Relaxed crystal structures

NaCuTe (P4/nmm), relaxed in PBE:
{"group": "P4/nmm", "origin": 2, "cell": {"a": 4.404, "c": 7.154}, "sites": [["Cu", "2a", 0.75, 0.25, 0], ["Te", "2c", 0.25, 0.25, 0.2219], ["Na", "2c", 0.25, 0.25, 0.6753]]}

Tl4CuTe3 (I4/mcm), relaxed in r2SCAN+rVV10:
{"group": "I4/mcm", "cell": {"a": 8.739, "c": 12.003}, "sites": [["Tl", "16l", 0.1472, 0.6472, 0.161], ["Cu", "4c", 0, 0, 0], ["Te", "4a", 0, 0, 0.25], ["Te", "8h", 0.3385, 0.8385, 0]]}

Ba3Cu2Te4 (I-42d), relaxed in PBE:
{"group": "I-42d", "cell": {"a": 10.307, "c": 10.825}, "sites": [["Ba", "4a", 0, 0, 0], ["Ba", "8d", 0.3894, 0.25, 0.125], ["Cu", "8d", 0.8776, 0.25, 0.125], ["Te", "16e", 0.0771, 0.3142, 0.9502]]}

Na2CuTe2 (I4/mmm), relaxed in r2SCAN+rVV10:
{"group": "I4/mmm", "cell": {"a": 4.406, "c": 26.819}, "sites": [["Cu", "4d", 0, 0.5, 0.25], ["Te", "4e", 0, 0, 0.308], ["Te", "4e", 0, 0, 0.0517], ["Na", "4e", 0, 0, 0.1677], ["Na", "4e", 0, 0, 0.4312]]}

Li4Cu2Te3 (I4/mmm), relaxed in PBE:
{"group": "I4/mmm", "cell": {"a": 4.51, "c": 19.049}, "sites": [["Cu", "4d", 0, 0.5, 0.25], ["Te", "4e", 0, 0, 0.3276], ["Te", "2a", 0, 0, 0], ["Li", "8g", 0, 0.5, 0.0863]]}

Na3Cu2Te3 (C2/m), relaxed in r2SCAN+rVV10:
{"group": "C2/m", "cell": {"a": 6.253, "b": 6.196, "c": 19.99, "beta": 99.1}, "sites": [["Cu", "8j", 0.908, 0.2259, 0.3237], ["Te", "4i", 0.1459, 0, 0.0605], ["Te", "4i", 0.6049, 0, 0.2447], ["Te", "4i", 0.2126, 0, 0.4019], ["Na", "4i", 0.6518, 0, 0.0806], ["Na", "4i", 0.0966, 0, 0.2124], ["Na", "4i", 0.7231, 0, 0.438]]}

NaCuTe (C2/m), relaxed in r2SCAN+rVV10:
{"group": "C2/m", "cell": {"a": 6.147, "b": 6.113, "c": 7.059, "beta": 89.63}, "sites": [["Cu", "4g", 0, 0.2278, 0], ["Te", "4i", 0.2627, 0, 0.2229], ["Na", "4i", 0.7561, 0, 0.328]]}

BaCu2Te2 (I4/mmm), relaxed in PBE:
{"group": "I4/mmm", "cell": {"a": 4.301, "c": 14.148}, "sites": [["Ba", "2a", 0, 0, 0], ["Cu", "4d", 0, 0.5, 0.25], ["Te", "4e", 0, 0, 0.3629]]}

TlCuTe (P4/nmm), relaxed in PBE:
{"group": "P4/nmm", "origin": 2, "cell": {"a": 4.498, "c": 8.18}, "sites": [["Cu", "2a", 0.75, 0.25, 0], ["Te", "2c", 0.25, 0.25, 0.1857], ["Tl", "2c", 0.25, 0.25, 0.6708]]}

Na2CuTe2 (Cmce), relaxed in r2SCAN+rVV10:
{"group": "Cmce", "cell": {"a": 6.261, "b": 6.288, "c": 25.373}, "sites": [["Cu", "8e", 0.25, 0.239, 0.25], ["Te", "8f", 0, 0.4894, 0.1891], ["Te", "8f", 0, 0.1157, 0.047], ["Na", "8f", 0, 0.9893, 0.1652], ["Na", "8f", 0, 0.6113, 0.0619]]}
